Relaxed structures from a DFT study of Te on Si's site at the 90° Shockley partial in Si (Fd-3m)

They can include metastable forms and reference structures, such as a clean host or a free molecule. Learned potentials proposed many of the starting structures, and made any amorphous part.

The defect in the dipole's cell (Si575Te, charge +2), relaxed in r2SCAN:
576
Lattice="18.8602 -18.9094 0.0129 21.0645 18.9094 -0.0214 0 0 15.3992" pbc="T T T"
Si 19.648 -16.146 0.02
Si 21.836 -15.346 0.021
Si 15.08 -12.973 0.015
Si 21.74 -12.99 0.014
Si 17.303 -12.191 0.018
Si 23.925 -12.164 0.012
Si 10.552 -9.86 0.021
Si 17.265 -9.827 0.013
Si 23.893 -9.824 0.007
Si 19.491 -9.047 0.011
Si 19.518 -6.688 0.011
Si 28.322 -5.966 0.016
Si 8.261 -5.882 0.011
Si 15.071 -5.893 0.006
Si 21.746 -5.901 0.006
Si 28.329 -3.628 0.023
Si 8.187 -3.509 0
Si 15.168 -3.527 0.004
Si 21.847 -3.542 0.006
Si 3.685 -2.757 0.021
Si 17.441 -2.754 0.004
Si 17.738 -0.405 0.012
Si 1.094 0.402 0.03
Si 20.259 2.749 0.005
Si 7.342 2.789 0.002
Si 34.027 2.767 0.004
Si 13.745 2.894 0.016
Si 29.325 3.441 0.04
Si 22.508 3.545 0.004
Si 15.954 3.604 0.006
Si 36.249 3.575 0.004
Si 29.361 5.838 0.021
Si 16.016 5.939 0.008
Si 22.617 5.903 0.003
Si 31.61 6.646 0.003
Si 18.226 6.709 0.003
Si 24.861 6.679 0.006
Si 24.894 9.046 0.004
Si 18.25 9.055 0.005
Si 13.848 9.816 0.022
Si 20.458 9.845 -0.001
Si 27.128 9.829 0.015
Si 13.822 12.149 0.048
Si 20.428 12.2 -0.004
Si 27.105 12.205 0.003
Si 16.02 12.923 -0.009
Si 22.635 12.993 -0.004
Si 22.543 15.351 -0.006
Si 18.119 16.124 -0.006
Si 30.555 -2.93 0.116
Si 3.357 -0.398 0.082
Si 7.632 0.428 0.073
Si 13.35 0.612 0.263
Si 30.797 -0.645 0.484
Si 11.136 0.616 1.255
Te 33.26 -0.535 1.745
Si 11.72 -3.422 1.806
Si 10.58 2.866 1.76
Si 16.336 -16.124 1.946
Si 18.54 -15.334 1.947
Si 18.43 -12.978 1.94
Si 25.024 -12.961 1.923
Si 13.905 -12.245 1.942
Si 20.638 -12.193 1.938
Si 13.895 -9.853 1.932
Si 20.599 -9.838 1.934
Si 27.183 -9.825 1.906
Si 16.136 -9.057 1.941
Si 29.403 -9.11 1.925
Si 9.431 -9.038 1.945
Si 22.807 -9.042 1.934
Si 29.385 -6.792 1.931
Si 16.167 -6.681 1.942
Si 22.829 -6.693 1.931
Si 9.437 -6.633 1.932
Si 18.414 -5.904 1.937
Si 25.044 -5.914 1.925
Si 11.688 -5.821 1.87
Si 25.126 -3.563 1.925
Si 18.516 -3.541 1.939
Si 33.741 -3.079 1.939
Si 20.767 -2.75 1.928
Si 14.057 -2.7 1.908
Si 21.043 -0.399 1.911
Si 27.57 -0.434 1.878
Si 23.315 0.392 1.86
Si 37.737 0.428 1.917
Si 23.618 2.74 1.916
Si 4.079 2.761 1.936
Si 16.967 2.756 1.936
Si 32.739 3.381 1.939
Si 19.193 3.547 1.932
Si 25.911 3.492 1.913
Si 6.23 3.607 1.906
Si 12.713 3.728 1.921
Si 32.729 5.808 1.927
Si 19.297 5.902 1.929
Si 25.987 5.869 1.92
Si 12.735 6.035 1.93
Si 14.95 6.736 1.933
Si 21.521 6.697 1.928
Si 8.343 6.762 1.861
Si 28.268 9.033 1.938
Si 14.953 9.064 1.944
Si 21.557 9.056 1.927
Si 17.153 9.842 1.93
Si 23.781 9.845 1.926
Si 17.124 12.186 1.93
Si 23.759 12.21 1.925
Si 19.317 12.979 1.924
Si 25.981 13.009 1.928
Si 19.227 15.328 1.917
Si 21.407 16.143 1.918
Si 21.101 18.503 1.927
Si 31.581 -6.035 2.011
Si 4.837 -3.535 1.95
Si 27.344 -2.793 1.957
Si 7.06 -2.706 1.958
Si 14.53 -0.372 2.009
Si 4.484 0.415 2.003
Si 16.747 0.402 1.96
Si 30.381 2.649 2.023
Si 28.248 6.633 1.959
Si 31.517 -3.705 2.089
Si 6.796 -0.34 2.109
Si 29.761 0.356 2.321
Si 11.234 -0.341 3.462
Si 9.47 3.681 3.695
Si 26.088 -9.074 3.838
Si 12.777 -9.026 3.849
Si 26.086 -6.747 3.849
Si 12.793 -6.627 3.826
Si 24.068 -2.759 3.847
Si 10.66 -2.647 3.754
Si 24.282 -0.405 3.824
Si 36.689 -0.43 3.817
Si 26.497 0.374 3.78
Si 13.686 2.782 3.827
Si 22.522 3.541 3.843
Si 36.247 3.564 3.849
Si 22.628 5.905 3.846
Si 9.451 6.005 3.764
Si 24.874 6.684 3.842
Si 24.911 9.06 3.845
Si 27.148 12.253 3.848
Si 22.625 12.983 3.848
Si 22.525 15.339 3.844
Si 18.136 16.127 3.848
Si 19.655 -16.141 3.874
Si 21.84 -15.338 3.872
Si 15.078 -12.983 3.864
Si 21.737 -12.989 3.864
Si 17.303 -12.2 3.865
Si 23.93 -12.194 3.858
Si 10.549 -9.865 3.863
Si 23.889 -9.852 3.855
Si 17.267 -9.837 3.861
Si 19.492 -9.054 3.859
Si 19.52 -6.696 3.857
Si 28.301 -6.049 3.853
Si 15.055 -5.867 3.864
Si 21.744 -5.903 3.855
Si 8.323 -5.802 3.865
Si 28.316 -3.743 3.861
Si 34.839 -3.617 3.924
Si 15.127 -3.49 3.869
Si 21.843 -3.549 3.85
Si 8.312 -3.387 3.856
Si 3.66 -2.766 3.866
Si 17.42 -2.741 3.865
Si 3.342 -0.406 3.873
Si 17.722 -0.392 3.92
Si 1.112 0.411 3.852
Si 13.431 0.425 3.901
Si 19.993 0.398 3.869
Si 20.271 2.749 3.853
Si 26.98 2.7 3.874
Si 34.014 2.77 3.86
Si 7.297 2.892 3.857
Si 15.902 3.553 3.856
Si 29.356 5.825 3.912
Si 15.993 5.905 3.858
Si 31.608 6.638 3.858
Si 18.208 6.687 3.852
Si 11.644 6.768 3.851
Si 18.239 9.037 3.851
Si 11.637 9.088 3.858
Si 13.855 9.813 3.875
Si 20.447 9.834 3.852
Si 27.15 9.861 3.855
Si 13.837 12.138 3.908
Si 20.419 12.19 3.852
Si 16.021 12.941 3.865
Si 30.448 -2.875 4.033
Si 34.475 0.447 3.961
Si 29.32 3.424 3.977
Si 7.705 0.602 4.125
Si 29.902 -0.624 4.521
Si 9.908 0.606 5.125
Si 27.686 -0.618 5.518
Si 10.446 2.85 5.628
Si 11.71 -3.432 5.739
Si 8.358 6.745 5.714
Si 16.32 -16.137 5.803
Si 18.527 -15.345 5.801
Si 18.421 -12.987 5.795
Si 25.024 -12.945 5.797
Si 13.945 -12.195 5.79
Si 20.63 -12.202 5.791
Si 13.917 -9.82 5.773
Si 20.589 -9.847 5.787
Si 27.192 -9.832 5.759
Si 22.797 -9.059 5.78
Si 29.398 -9.071 5.793
Si 9.429 -9.045 5.79
Si 16.153 -9.042 5.784
Si 16.18 -6.675 5.779
Si 22.813 -6.713 5.781
Si 29.392 -6.749 5.801
Si 9.435 -6.643 5.786
Si 31.597 -6.01 5.843
Si 18.425 -5.902 5.781
Si 25.024 -5.945 5.774
Si 11.681 -5.829 5.764
Si 4.821 -3.552 5.782
Si 25.081 -3.61 5.775
Si 18.529 -3.544 5.778
Si 27.291 -2.9 5.766
Si 33.698 -2.806 5.808
Si 7.029 -2.708 5.772
Si 14.018 -2.694 5.818
Si 20.778 -2.749 5.777
Si 21.057 -0.4 5.789
Si 33.406 -0.449 5.789
Si 4.321 0.409 5.826
Si 16.588 0.408 5.844
Si 23.294 0.406 5.77
Si 37.745 0.417 5.757
Si 16.955 2.75 5.783
Si 4.083 2.773 5.786
Si 23.596 2.754 5.778
Si 19.189 3.54 5.775
Si 25.87 3.531 5.779
Si 32.854 3.53 5.811
Si 6.239 3.63 5.801
Si 12.66 3.581 5.753
Si 12.704 5.925 5.761
Si 19.296 5.898 5.776
Si 25.971 5.896 5.778
Si 32.786 5.901 5.782
Si 14.915 6.693 5.782
Si 21.523 6.687 5.773
Si 28.227 6.666 5.807
Si 14.936 9.033 5.797
Si 21.557 9.047 5.774
Si 28.259 9.052 5.786
Si 17.144 9.811 5.777
Si 23.782 9.833 5.772
Si 17.126 12.154 5.781
Si 23.754 12.198 5.77
Si 19.312 12.978 5.776
Si 25.974 12.993 5.771
Si 19.23 15.334 5.784
Si 21.416 16.145 5.773
Si 21.137 18.509 5.76
Si 31.571 -3.688 5.897
Si 6.528 -0.374 5.886
Si 14.266 -0.333 5.946
Si 30.633 2.692 5.887
Si 31.219 0.385 6.165
Si 9.814 -0.374 7.31
Si 26.765 0.336 7.53
Si 10.409 -2.681 7.597
Si 24.444 -0.411 7.634
Si 9.466 3.673 7.587
Si 9.442 5.995 7.64
Si 19.652 -16.145 7.727
Si 21.838 -15.344 7.723
Si 15.077 -12.984 7.72
Si 21.742 -12.988 7.716
Si 17.299 -12.194 7.72
Si 23.927 -12.161 7.713
Si 10.55 -9.855 7.718
Si 17.264 -9.83 7.714
Si 23.898 -9.82 7.708
Si 12.786 -9.045 7.7
Si 19.49 -9.048 7.712
Si 26.106 -9.041 7.684
Si 12.815 -6.661 7.676
Si 19.518 -6.688 7.711
Si 26.122 -6.702 7.698
Si 8.26 -5.882 7.71
Si 15.07 -5.892 7.706
Si 21.745 -5.901 7.707
Si 28.335 -5.938 7.72
Si 28.375 -3.593 7.726
Si 34.815 -3.642 7.7
Si 8.186 -3.509 7.699
Si 15.167 -3.527 7.704
Si 21.847 -3.542 7.706
Si 3.685 -2.758 7.723
Si 17.441 -2.754 7.704
Si 24.081 -2.753 7.697
Si 17.737 -0.405 7.712
Si 36.732 -0.415 7.681
Si 1.098 0.403 7.748
Si 19.974 0.4 7.694
Si 34.528 0.386 7.651
Si 20.258 2.749 7.704
Si 27.02 2.695 7.663
Si 34.023 2.72 7.727
Si 7.341 2.789 7.702
Si 13.745 2.893 7.715
Si 29.326 3.441 7.743
Si 22.508 3.545 7.704
Si 15.954 3.604 7.705
Si 36.233 3.561 7.714
Si 29.361 5.837 7.72
Si 16.016 5.939 7.707
Si 22.617 5.903 7.703
Si 11.646 6.735 7.681
Si 18.226 6.709 7.702
Si 24.86 6.679 7.705
Si 31.606 6.655 7.704
Si 24.893 9.046 7.703
Si 11.642 9.056 7.688
Si 18.249 9.055 7.706
Si 13.848 9.818 7.722
Si 20.458 9.845 7.7
Si 27.128 9.829 7.713
Si 20.427 12.2 7.702
Si 27.105 12.205 7.701
Si 16.019 12.933 7.694
Si 22.634 12.992 7.698
Si 22.543 15.35 7.7
Si 18.109 16.131 7.697
Si 3.359 -0.399 7.788
Si 7.63 0.427 7.774
Si 13.826 12.15 7.755
Si 30.587 -2.857 7.851
Si 13.349 0.612 7.962
Si 31.126 -0.613 8.348
Si 11.136 0.615 8.954
Si 33.32 -0.61 9.376
Si 11.72 -3.421 9.506
Si 10.579 2.866 9.459
Si 16.332 -16.141 9.648
Si 18.532 -15.339 9.648
Si 18.427 -12.983 9.641
Si 25.025 -12.96 9.623
Si 13.899 -12.246 9.641
Si 20.634 -12.194 9.638
Si 13.894 -9.854 9.631
Si 20.598 -9.839 9.633
Si 27.185 -9.824 9.605
Si 16.134 -9.057 9.64
Si 29.403 -9.104 9.623
Si 9.43 -9.035 9.644
Si 22.806 -9.042 9.633
Si 29.396 -6.785 9.627
Si 16.166 -6.681 9.641
Si 22.831 -6.692 9.63
Si 9.436 -6.632 9.631
Si 18.413 -5.904 9.637
Si 25.046 -5.911 9.622
Si 11.687 -5.82 9.57
Si 25.132 -3.56 9.623
Si 18.516 -3.541 9.639
Si 33.742 -2.897 9.633
Si 27.347 -2.787 9.649
Si 14.057 -2.699 9.608
Si 20.766 -2.75 9.627
Si 21.043 -0.399 9.611
Si 27.596 -0.429 9.574
Si 23.314 0.392 9.559
Si 37.713 0.407 9.63
Si 23.618 2.741 9.616
Si 4.081 2.761 9.637
Si 16.967 2.756 9.635
Si 32.729 3.398 9.634
Si 19.193 3.548 9.632
Si 25.91 3.493 9.611
Si 6.231 3.607 9.606
Si 12.713 3.727 9.62
Si 32.722 5.813 9.623
Si 19.297 5.902 9.628
Si 25.987 5.87 9.619
Si 12.735 6.034 9.629
Si 14.95 6.734 9.632
Si 21.521 6.697 9.628
Si 8.343 6.764 9.561
Si 28.267 9.034 9.637
Si 14.955 9.06 9.642
Si 21.557 9.056 9.628
Si 17.153 9.843 9.63
Si 23.781 9.845 9.626
Si 17.12 12.186 9.63
Si 23.758 12.209 9.626
Si 19.311 12.985 9.626
Si 25.981 13.007 9.628
Si 19.216 15.335 9.621
Si 21.4 16.142 9.62
Si 21.085 18.5 9.635
Si 31.588 -6.023 9.714
Si 4.837 -3.536 9.652
Si 7.06 -2.707 9.658
Si 14.53 -0.372 9.709
Si 4.484 0.415 9.708
Si 16.747 0.403 9.66
Si 30.381 2.654 9.724
Si 28.246 6.635 9.656
Si 31.573 -3.7 9.775
Si 6.796 -0.341 9.81
Si 29.79 0.351 9.99
Si 11.235 -0.342 11.162
Si 34.246 0.345 11.378
Si 9.471 3.68 11.394
Si 26.087 -9.075 11.536
Si 12.777 -9.025 11.547
Si 26.086 -6.748 11.545
Si 12.793 -6.626 11.525
Si 28.301 -6.05 11.546
Si 21.842 -3.55 11.549
Si 24.068 -2.759 11.542
Si 10.66 -2.648 11.454
Si 24.287 -0.405 11.52
Si 36.56 -0.42 11.495
Si 26.503 0.373 11.468
Si 33.988 2.714 11.527
Si 13.686 2.782 11.526
Si 22.522 3.541 11.542
Si 36.214 3.54 11.537
Si 22.629 5.904 11.546
Si 9.45 6.004 11.462
Si 24.875 6.684 11.543
Si 11.643 6.767 11.55
Si 24.912 9.06 11.546
Si 20.417 12.191 11.549
Si 27.149 12.253 11.548
Si 22.623 12.983 11.548
Si 22.523 15.339 11.543
Si 18.108 16.145 11.542
Si 19.653 -16.143 11.571
Si 21.839 -15.34 11.572
Si 15.067 -13.003 11.559
Si 21.736 -12.99 11.563
Si 17.292 -12.208 11.562
Si 23.929 -12.195 11.557
Si 10.548 -9.861 11.563
Si 23.888 -9.853 11.554
Si 17.263 -9.844 11.559
Si 19.489 -9.058 11.558
Si 19.519 -6.699 11.555
Si 15.055 -5.866 11.564
Si 21.742 -5.905 11.553
Si 8.324 -5.803 11.566
Si 28.32 -3.744 11.551
Si 34.819 -3.617 11.577
Si 15.127 -3.49 11.569
Si 8.313 -3.388 11.556
Si 3.658 -2.767 11.567
Si 17.42 -2.74 11.565
Si 3.336 -0.407 11.576
Si 17.722 -0.391 11.62
Si 1.104 0.407 11.553
Si 13.431 0.425 11.6
Si 19.993 0.398 11.569
Si 20.271 2.749 11.553
Si 26.978 2.7 11.573
Si 7.298 2.891 11.557
Si 15.902 3.553 11.556
Si 29.354 5.833 11.611
Si 15.993 5.904 11.557
Si 31.605 6.646 11.552
Si 18.208 6.687 11.552
Si 18.239 9.037 11.551
Si 11.637 9.085 11.554
Si 13.855 9.805 11.573
Si 20.446 9.835 11.552
Si 27.15 9.861 11.555
Si 13.84 12.127 11.599
Si 16.016 12.949 11.562
Si 30.453 -2.88 11.697
Si 29.31 3.435 11.664
Si 7.707 0.602 11.825
Si 29.887 -0.631 12.178
Si 9.91 0.606 12.824
Si 27.687 -0.62 13.21
Si 10.447 2.85 13.328
Si 11.711 -3.432 13.439
Si 33.382 -0.451 13.397
Si 37.697 0.404 13.407
Si 8.357 6.743 13.412
Si 16.309 -16.144 13.485
Si 18.519 -15.35 13.494
Si 18.417 -12.991 13.49
Si 25.023 -12.946 13.495
Si 13.944 -12.196 13.482
Si 20.626 -12.205 13.489
Si 20.587 -9.85 13.485
Si 13.917 -9.821 13.47
Si 27.19 -9.835 13.456
Si 22.795 -9.061 13.478
Si 29.397 -9.077 13.489
Si 9.43 -9.046 13.492
Si 16.153 -9.042 13.481
Si 29.387 -6.757 13.493
Si 16.181 -6.676 13.478
Si 22.811 -6.715 13.479
Si 9.436 -6.644 13.488
Si 31.595 -6.025 13.53
Si 18.425 -5.903 13.48
Si 25.021 -5.948 13.469
Si 11.682 -5.829 13.464
Si 4.822 -3.553 13.481
Si 25.077 -3.613 13.471
Si 18.53 -3.545 13.478
Si 27.287 -2.903 13.451
Si 33.688 -2.807 13.476
Si 7.03 -2.709 13.472
Si 14.018 -2.694 13.518
Si 20.779 -2.75 13.476
Si 21.059 -0.4 13.487
Si 4.323 0.409 13.523
Si 16.588 0.408 13.544
Si 23.296 0.406 13.466
Si 16.955 2.75 13.483
Si 4.083 2.772 13.484
Si 23.597 2.754 13.478
Si 19.189 3.539 13.475
Si 25.87 3.531 13.477
Si 32.851 3.53 13.472
Si 6.24 3.629 13.501
Si 12.66 3.581 13.453
Si 12.703 5.925 13.46
Si 19.296 5.898 13.476
Si 25.971 5.896 13.479
Si 32.784 5.901 13.473
Si 14.916 6.691 13.483
Si 21.523 6.687 13.472
Si 28.226 6.669 13.507
Si 14.937 9.03 13.496
Si 21.557 9.047 13.473
Si 28.259 9.053 13.487
Si 17.143 9.811 13.477
Si 23.782 9.833 13.472
Si 17.124 12.154 13.469
Si 23.754 12.197 13.469
Si 19.308 12.982 13.473
Si 25.974 12.993 13.471
Si 19.223 15.34 13.462
Si 21.409 16.146 13.47
Si 21.106 18.508 13.451
Si 31.566 -3.704 13.56
Si 6.53 -0.375 13.584
Si 14.266 -0.333 13.646
Si 30.623 2.71 13.574
Si 31.199 0.399 13.798
Si 9.816 -0.373 15.01
Si 26.764 0.334 15.224
Si 34.588 0.46 15.165
Si 10.41 -2.681 15.297
Si 24.442 -0.412 15.332
Si 9.467 3.673 15.287
Si 9.442 5.996 15.34
Si 26.101 -9.051 15.383
Si 12.787 -9.047 15.398
Si 12.815 -6.662 15.375
Si 26.108 -6.714 15.396
Si 34.824 -3.644 15.355
Si 24.082 -2.754 15.395
Si 36.753 -0.423 15.38
Si 19.976 0.4 15.392
Si 27.019 2.694 15.362
Si 11.646 6.734 15.38
Si 11.641 9.056 15.387
